Relaxed structures: amorphous Hf50Si40Nb10 oxide

A learned potential made each cell by melting and quenching, and DFT then relaxed it at 0 K.

A cell of the glass, with its volume free (Hf16Nb4O68Si13), relaxed in r2SCAN+rVV10:
101
Lattice="11.102 0 0 0 11.102 0 0 0 11.102" pbc="T T T"
O 10.857 7.375 0.435
O 4.337 3.754 0.477
O 7.14 0.651 0.648
Nb 6.378 6.775 0.624
O 10.398 4.813 0.939
O 4.183 6.388 1.079
O 1.97 8.807 1.07
Hf 8.972 0.405 1.289
O 5.543 8.447 1.269
O 10.542 9.896 1.296
O 8.375 2.924 1.438
Si 3.646 4.875 1.352
O 6.647 5.015 1.412
Hf 9.28 8.132 1.444
O 1.228 1.339 1.492
O 1.999 4.927 1.501
O 8.17 9.752 1.987
Hf 1.278 10.534 2.051
Hf 3.548 8.008 2.219
Si 7.509 3.974 2.306
O 7.545 7.229 2.412
O 4.04 1.66 2.6
O 3.23 10.168 2.805
O 3.983 4.55 2.937
Hf 6.534 9.037 2.994
O 9.432 0.942 3.069
O 2.313 6.941 3.149
Si 4.269 0.223 3.27
O 8.435 4.879 3.332
O 9.926 7.439 3.252
O 5.778 10.832 3.262
O 6.594 3.191 3.466
Hf 1.992 5.036 3.793
O 4.91 7.936 3.76
O 0.404 10.523 3.808
O 0.607 3.641 3.924
Hf 4.58 2.953 4.007
Nb 8.486 6.685 4.121
Si 10.265 0.313 4.314
O 7.304 8.214 4.682
O 4.014 0.728 4.857
O 6.674 5.675 4.994
O 3.157 3.833 5.142
O 10.803 1.511 5.228
O 9.173 10.596 5.238
Si 10.938 3.131 5.25
Hf 7.579 3.813 5.325
O 9.485 3.815 5.336
O 1.076 5.98 5.293
Hf 5.564 7.247 5.624
O 3.678 6.363 5.689
O 5.505 3.051 5.887
O 8.946 6.722 5.971
O 4.815 9.455 6.047
O 7.968 1.709 6.168
Si 3.995 10.88 6.186
Si 2.156 6.522 6.322
Si 8.571 0.217 6.56
O 2.459 10.587 6.6
O 0.503 3.395 6.689
O 1.889 8.011 6.804
Hf 4.101 4.388 6.914
O 6.837 8.092 7.234
O 7.202 10.783 7.238
O 5.502 5.823 7.338
Si 8.393 7.478 7.303
O 4.834 0.521 7.391
O 7.449 3.846 7.351
O 2.312 5.412 7.527
Hf 6.422 1.922 7.555
O 9.488 8.619 7.577
Si 2.268 9.329 7.635
O 9.755 0.091 7.726
O 3.076 2.943 7.939
Hf 5.67 9.624 8.044
Hf 1.294 3.795 8.389
O 8.235 6.332 8.421
O 0.824 9.622 8.43
Si 10.251 9.791 8.377
O 3.649 9.21 8.472
O 5.31 3.546 8.662
Nb 6.836 5.078 8.769
O 7.122 1.506 9.316
O 10.87 4.409 9.595
O 1.491 7.348 9.839
O 6.159 10.198 9.825
O 1.638 2.151 9.943
Hf 3.749 2.858 9.94
O 2.379 4.61 10.022
O 5.843 6.212 10.023
O 10.031 9.515 9.951
O 7.854 4.244 10.08
Si 6.267 0.62 10.407
O 4.763 1.234 10.44
Nb 0.73 8.814 10.621
O 1.28 10.777 10.781
Hf 9.502 3.553 10.929
Si 0.852 1.231 11.007
O 10.295 1.545 10.986
Hf 0.851 5.586 10.991
O 7.972 7.484 11.098

A cell of the glass, with its volume free (Hf17Nb2O67Si14), relaxed in r2SCAN+rVV10:
100
Lattice="11.1212 0 0 0 11.1212 0 0 0 11.1212" pbc="T T T"
O 5.042 5.914 0.154
O 0.568 9.239 0.204
Nb 9.893 9.957 0.151
O 8.575 0.242 0.296
Hf 1.432 0.297 0.385
Hf 7.037 9.679 0.697
O 9.362 3.155 0.814
Si 6.483 6.189 0.831
O 6.749 7.751 0.776
Hf 7.73 1.915 0.981
O 1.96 6.281 0.953
O 6.393 0.424 1.301
Hf 2.747 3.039 1.272
O 4.123 1.675 1.376
Hf 1.866 8.327 1.412
O 9.006 8.977 1.431
O 2.739 10.169 1.437
O 10.787 0.037 1.524
O 0.849 4.107 1.451
Si 10.384 3.705 1.913
Hf 4.554 11.012 1.992
O 1.681 1.467 2.136
Si 0.789 5.745 2.076
O 0.234 7.407 2.245
O 10.229 5.354 2.255
O 6.7 5.473 2.281
O 3.769 4.277 2.599
O 6.089 9.5 2.579
O 7.698 2.072 2.957
O 10.499 2.717 3.149
Hf 0.15 0.852 3.308
O 2.776 8.232 3.345
O 1.592 5.651 3.486
Hf 9.694 7.182 3.535
O 7.73 7.699 3.773
O 3.92 10.621 3.844
Si 6.345 8.592 3.891
O 5.329 2.312 3.968
Si 4.271 3.517 3.969
Hf 3.39 6.267 4.033
O 5.316 7.306 4.033
O 1.213 10.336 4.068
Hf 6.848 5.66 4.26
Si 2.685 9.687 4.259
Si 6.941 2.218 4.37
O 8.978 5.571 4.462
O 2.843 3.06 4.57
O 9.829 0.42 4.666
O 4.898 4.856 4.691
O 7.324 3.688 4.984
O 10.593 8.11 4.96
O 6.46 9.537 5.175
O 7.081 0.98 5.426
O 0.622 1.898 5.394
O 2.719 9.196 5.812
Si 10.243 1.32 5.924
Si 2.115 2.428 5.878
O 2.842 6.326 5.867
Si 6.615 10.754 6.246
O 2.883 1.095 6.25
O 9.394 2.58 6.342
Hf 9.005 4.504 6.296
O 7.366 5.916 6.337
Hf 0.279 9.061 6.53
O 10.775 5.247 6.656
O 5.336 7.432 6.805
O 2.155 3.651 6.98
O 5.252 11.02 7.023
O 10.387 0.222 7.149
Hf 3.491 7.894 7.206
Hf 1.433 5.594 7.342
O 1.279 7.645 7.433
O 7.696 10.232 7.373
Si 6.53 6.651 7.51
O 9.878 8.79 7.747
O 1.445 10.396 7.812
Hf 3.513 0.214 7.874
O 0.925 1.833 8.294
O 8.556 4.301 8.347
O 7.492 7.695 8.285
Si 8.378 9.059 8.276
Si 0.356 0.358 8.381
O 3.378 6.414 8.51
O 6.043 5.464 8.555
O 4.049 9.248 8.638
O 3.822 1.927 8.716
Hf 2.273 3.054 9.141
O 1.491 4.989 9.253
Nb 7.25 4.414 9.592
O 10.982 0.054 9.891
O 8.462 9.41 9.9
O 2.83 10.808 10.064
Si 3.771 9.481 10.229
Hf 3.23 5.95 10.414
O 6.843 2.846 10.509
O 3.371 3.974 10.706
O 1.645 2.124 10.816
O 3.111 8.111 10.849
O 7.685 5.559 10.972
O 5.072 9.869 11.118

A cell of the glass, with its volume free (Hf16Nb4O68Si13), relaxed in r2SCAN+rVV10:
101
Lattice="10.8341 0 0 0 10.8341 0 0 0 10.8341" pbc="T T T"
Hf 8.521 2.281 0.09
Si 10.606 5.106 0.087
O 9.28 4.169 0.424
Nb 3.368 10.046 0.539
Nb 2.74 3.992 0.695
O 8.342 6.998 0.723
Nb 10.659 10.571 0.766
O 1.584 0.055 1.016
Hf 6.847 8.365 0.993
O 4.782 3.636 1.12
O 4.847 6.826 1.19
O 6.823 2.309 1.362
O 10.686 5.91 1.474
O 2.889 8.401 1.467
O 2.783 5.631 1.574
O 7.151 4.983 1.657
O 9.591 1.382 1.856
O 2.066 2.768 1.865
Si 6.197 3.708 1.966
O 4.091 10.768 2.098
Si 3.405 7.036 2.193
O 10.013 9.554 2.219
Hf 8.881 6.027 2.4
O 5.875 8.943 2.654
O 7.989 7.824 3.074
O 4.426 6.991 3.539
O 2.119 7.062 3.535
O 5.929 3.643 3.57
Hf 9.707 1.553 3.849
O 10.196 6.945 3.843
Hf 2.101 2.7 3.892
Hf 4.729 10.178 3.885
Hf 9.441 8.976 4.033
O 3.009 4.378 4.13
O 7.72 5.534 4.141
O 0.843 0.774 4.215
O 8.338 2.941 4.153
O 3.523 1.307 4.289
O 0.105 3.302 4.302
Hf 6.322 7.334 4.303
O 8.625 10.804 4.449
Si 7.215 4.014 4.519
Si 0.813 7.251 4.492
O 3.171 9.487 4.837
O 0.523 8.843 4.901
Hf 3.339 6.063 5.046
O 6.058 9.077 5.155
O 5.619 0.663 5.299
O 5.368 5.824 5.435
Si 4.31 1.547 5.727
O 1.285 6.293 5.714
Hf 1.761 10.533 5.676
O 1.81 2.86 6.039
Si 0.21 3.114 5.962
O 8.618 8.866 5.992
O 6.895 4.046 6.131
O 10.261 1.697 6.23
O 4.353 3.034 6.245
Hf 7.253 10.524 6.241
O 7.112 6.956 6.423
O 3.281 0.786 6.783
O 7.591 1.521 6.805
Si 6.343 5.516 6.831
O 9.77 6.713 6.764
O 3.513 7.061 6.844
O 10.554 4.201 6.982
Si 8.506 7.602 7.023
O 0.895 10.174 7.562
Hf 0.435 5.929 7.721
Hf 3.003 2.774 7.884
O 2.467 4.907 7.909
O 5.111 5.311 7.913
Hf 7.208 2.951 8.033
O 6.625 9.795 7.987
O 7.536 5.177 8.063
Si 3.663 6.045 8.052
Hf 10.316 1.232 8.252
O 9.023 10.5 8.254
O 1.15 7.646 8.442
O 1.317 1.96 8.506
O 5.211 2.452 8.476
O 8.367 7.991 8.597
O 9.055 2.73 8.867
Si 1.189 9.188 8.878
Si 7.905 9.568 8.967
O 10.038 5.777 9.527
O 3.639 6.66 9.571
O 2.561 9.618 9.632
O 7.035 1.387 9.801
O 3.477 3.259 9.923
Hf 7.867 5.581 10.017
O 6.933 3.811 10.084
O 6.332 6.94 10.065
O 0.063 9.43 10.095
O 10.048 1.048 10.333
Nb 5.379 2.25 10.377
O 1.148 4.374 10.533
Si 4.802 7.29 10.463
O 4.368 0.759 10.599
O 7.763 9.633 10.6
O 4.984 8.911 10.696

A cell of the glass, with its volume free (Hf17Nb4O70Si13), relaxed in r2SCAN+rVV10:
104
Lattice="11.1142 0 0 0 11.1142 0 0 0 11.1142" pbc="T T T"
O 9.037 0.816 0.303
Hf 10.308 10.044 0.302
O 10.018 5.911 0.515
O 5.46 4.587 0.629
O 6.079 8.271 0.624
Si 8.715 2.355 0.784
Si 2.265 0.463 0.996
O 0.806 10.862 0.986
O 7.158 2.648 1.068
O 1.854 6.917 1.402
O 3.434 10.667 1.719
Si 6.087 3.648 1.811
Hf 11.082 6.917 1.771
O 2.199 1.789 1.95
O 9.931 8.788 2.006
O 9.549 2.716 2.105
O 4.354 6.822 2.265
Nb 5.767 7.92 2.42
O 4.914 2.808 2.52
O 7.689 7.501 2.589
O 6.85 4.714 2.767
O 0.758 5.296 3.019
Hf 2.571 6.371 3.096
O 5.354 9.601 3.097
Si 9.022 8.213 3.209
Si 3.987 10.467 3.196
Hf 3.205 2.432 3.471
O 9.706 6.742 3.598
O 3.268 4.524 3.809
O 1.034 7.7 3.835
Nb 9.228 2.37 3.916
O 9.531 0.563 4.004
O 4.381 0.723 4.081
O 7.319 2.337 4.115
Hf 7.62 5.832 4.149
O 2.851 9.868 4.134
O 5.99 7.074 4.344
O 11.094 3.045 4.384
O 8.688 9.142 4.425
O 9.07 4.408 4.502
Hf 10.925 5.26 4.768
O 3.124 7.267 5.025
O 2.02 1.39 5.137
Hf 5.904 1.783 5.385
O 4.183 2.915 5.412
Si 1.591 7.824 5.359
Si 3.475 4.386 5.48
O 6.896 11.099 5.49
Hf 8.922 10.679 5.677
O 6.935 4.797 5.753
O 1.887 4.426 5.856
Hf 2.986 10.85 5.897
O 9.141 2.25 6.05
O 8.87 6.428 6.111
Hf 4.942 7.273 6.102
O 4.643 9.327 6.096
Hf 0.361 2.177 6.161
O 4.439 5.363 6.241
O 0.759 6.654 6.192
O 1.546 9.234 6.162
O 10.715 0.28 6.413
Nb 8.43 4.038 6.599
O 10.545 4.286 6.591
O 6.981 8.216 6.748
O 9.7 8.936 6.846
O 4.776 0.515 6.859
O 6.576 2.612 7.128
Si 8.565 7.721 7.051
Nb 6.02 10.188 7.145
O 7.972 10.672 7.603
O 1.95 0.222 7.68
Hf 0.266 9.971 7.74
O 1.349 2.898 7.76
Hf 1.064 5.023 7.759
O 4.014 7.489 7.856
O 8.458 4.599 8.307
O 2.846 5.209 8.591
O 9.651 1.829 8.711
O 4.267 2.362 8.699
Si 5.872 2.551 8.66
O 8.574 7.384 8.68
O 1.452 8.93 8.851
O 5.934 9.487 8.887
Hf 2.433 1.66 9.035
O 0.206 6.616 9.036
Si 3.629 6.543 9.086
O 10.889 4.29 9.203
O 6.19 3.985 9.329
Hf 8.423 0.36 9.376
O 6.708 1.365 9.401
O 10.405 10.491 9.431
Si 10.528 2.775 9.695
Hf 9.464 5.702 9.768
O 5.096 6.356 9.81
Si 1.14 7.731 9.839
Hf 7.01 8.202 10.004
O 0.762 2.101 10.212
O 2.618 7.175 10.181
Si 6.069 5.175 10.377
O 7.452 6.05 10.518
O 8.291 9.589 10.519
O 2.876 0.647 10.642
O 9.329 3.327 10.74
O 0.174 8.258 11.059

A cell of the glass, with its volume free (Hf17Nb2O67Si14), relaxed in r2SCAN+rVV10:
100
Lattice="10.9346 0 0 0 10.9346 0 0 0 10.9346" pbc="T T T"
O 5.559 2.388 0.04
O 0.389 4.398 0.008
O 2.216 8.396 0.007
O 9.633 2.286 0.128
O 9.388 8.356 0.249
Hf 7.464 1.697 0.305
Si 2.952 7.008 0.416
O 6.707 8.885 0.398
O 4.488 7.567 0.558
Hf 6.373 6.792 0.86
Si 10.665 3.288 0.951
O 8.31 5.909 1.225
Hf 5.168 9.802 1.223
O 3.281 3.522 1.316
O 10.786 10.866 1.294
Hf 5.218 3.805 1.545
O 6.156 0.612 1.575
O 0.901 2.417 1.621
O 7.382 3.399 1.569
O 2.48 6.368 1.831
O 10.839 6.749 1.908
Nb 9.298 7.775 1.905
O 9.837 3.966 2.168
Si 8.338 4.588 2.198
O 5.584 5.573 2.219
O 3.033 1.089 2.313
Si 2.376 2.596 2.275
O 3.489 9.525 2.294
O 7.449 7.735 2.659
Si 1.225 6.546 2.817
Si 10.706 10.615 2.868
O 9.86 9.2 3.016
O 6.022 9.768 3.227
Si 2.79 10.651 3.195
O 5.008 2.816 3.463
O 1.234 10.479 3.551
Hf 5.683 0.857 3.716
O 9.997 0.879 3.69
O 7.994 5.04 3.702
O 2.301 3.181 3.781
O 0.833 5.364 3.834
O 1.475 7.826 3.772
O 7.49 1.498 3.911
Si 6.631 8.427 3.908
O 5.44 7.488 4.368
O 3.711 10.894 4.531
Si 8.904 1.507 4.699
O 9.158 3.108 4.973
Hf 3.775 3.787 5.009
O 7.722 8.744 5.109
Hf 10.783 4.364 5.255
O 3.196 5.723 5.43
O 5.522 4.698 5.526
Hf 7.542 4.592 5.576
Hf 1.845 7.263 5.588
O 5.833 0.238 5.664
O 8.76 0.683 6.084
O 3.411 8.309 6.143
O 0.605 2.889 6.197
O 7.049 6.498 6.248
Hf 4.918 6.697 6.156
O 9.308 5.327 6.363
O 0.727 5.822 6.452
Hf 4.07 10.241 6.541
O 3.251 2.743 6.558
Si 7.323 8.09 6.564
O 7.102 2.864 6.771
O 2.21 0.292 6.868
O 0.51 8.366 6.856
O 5.81 8.589 6.904
Hf 7.083 0.726 7.151
Hf 10.25 6.803 7.502
O 8.554 8.004 7.645
Nb 1.69 2.34 7.657
O 4.984 0.43 7.981
Hf 0.918 10.115 7.967
O 5.018 6.178 8.129
Si 6.666 3.274 8.3
O 7.339 10.194 8.345
O 0.211 1.139 8.384
O 5.092 3.222 8.502
O 1.404 4.059 8.534
O 7.272 4.748 8.543
O 2.829 9.334 8.487
O 7.336 1.994 9.114
O 10.059 9.735 9.064
Si 6.166 5.82 9.17
O 0.067 6.259 9.187
O 2.602 1.926 9.33
Hf 4.45 1.598 9.486
Si 1.146 5.139 9.716
O 7.063 7.087 9.71
Hf 8.102 9.029 9.664
O 1.372 10.577 10.017
Si 2.707 9.672 10.079
O 2.508 5.9 10.226
Hf 10.396 0.382 10.353
O 5.717 5.188 10.631
O 4.032 10.527 10.576
O 8.384 10.932 10.706

A cell of the glass, with its volume free (Hf16Nb4O68Si13), relaxed in r2SCAN+rVV10:
101
Lattice="11.0308 0 0 0 11.0308 0 0 0 11.0308" pbc="T T T"
O 3.451 2.358 0.095
Si 1.803 2.699 0.06
O 8.544 6.467 0.124
O 0.657 1.601 0.347
O 8.468 3.225 0.355
O 3.611 5.725 0.432
O 3.259 8.894 0.499
O 6.593 9.808 0.548
O 9.904 9.89 0.788
O 1.388 6.903 0.932
Si 2.294 10.078 0.934
O 1.556 3.888 1.171
Hf 4.76 1.439 1.54
Si 8.012 6.263 1.671
O 2.883 0.301 1.79
O 6.399 2.44 1.76
Si 7.694 3.407 1.785
O 7.109 4.943 1.845
Nb 2.108 5.513 1.89
O 1.19 9.508 1.958
O 7.309 7.586 2.202
Si 10.645 9.642 2.188
O 9.389 5.915 2.492
Hf 6.722 9.457 2.507
O 5.14 10.766 2.556
O 3.568 5.054 3.085
O 10.277 8.367 3.107
O 10.362 10.974 3.057
O 8.505 3.204 3.177
O 4.184 2.022 3.386
O 0.996 5.806 3.484
O 7.894 10.52 3.675
Hf 3.446 0.062 3.909
Nb 10.183 6.695 3.965
O 3.401 9.14 4.14
O 6.045 8.968 4.405
O 1.287 0.663 4.512
O 4.826 6.838 4.454
Si 10.705 0.237 4.574
Si 4.11 5.419 4.563
Si 4.607 8.366 4.894
O 10.193 4.815 5.011
O 8.72 7.104 5.029
O 1.451 3.255 5.099
O 5.177 0.174 5.187
O 9.943 1.553 5.182
Hf 5.086 2.254 5.247
Hf 8.684 3.279 5.158
O 5.108 4.327 5.242
O 7.07 1.951 5.332
Hf 7.038 10.586 5.41
Nb 1.032 5.04 5.637
O 2.851 5.572 5.594
O 3.24 1.38 5.683
Si 1.701 1.782 5.707
O 10.518 10.13 5.714
O 0.432 7.075 5.757
O 7.62 4.816 6.126
O 4.397 8.544 6.474
Hf 7.949 6.82 6.836
O 7.125 8.792 6.793
O 1.902 9.991 6.857
O 8.274 0.051 7.019
Hf 0.307 8.667 7
O 0.926 1.507 7.08
O 4.935 2.723 7.239
O 9.094 2.94 7.248
Hf 9.988 1.167 7.338
Hf 6.12 4.406 7.427
O 0.821 4.593 7.404
O 5.947 6.431 7.369
O 9.491 7.984 7.639
Hf 5.354 8.318 8.141
Hf 8.367 9.592 8.361
O 10.419 10.385 8.545
Nb 2.384 10.442 8.571
O 3.337 1.006 8.656
O 7.986 5.417 8.667
O 1.275 8.444 8.776
O 6.74 3.086 8.917
O 6.289 10.095 8.863
O 3.772 9.387 8.959
Si 0.84 4.591 9.056
Hf 4.716 2.345 9.244
O 4.5 4.397 9.192
O 7.328 7.835 9.169
O 9.934 1.781 9.302
Hf 8.769 3.422 9.412
O 1.687 5.865 9.446
O 4.212 7.024 9.366
O 1.644 3.265 9.571
O 10.364 4.585 9.561
Si 7.541 6.41 9.911
O 8.284 10.948 9.996
Si 4.597 5.664 10.204
Hf 2.362 7.534 10.228
Si 6.676 10.759 10.32
Hf 10.499 0.236 10.483
O 5.668 1.006 10.544
O 6.162 5.852 10.532
O 1.507 10.47 10.489
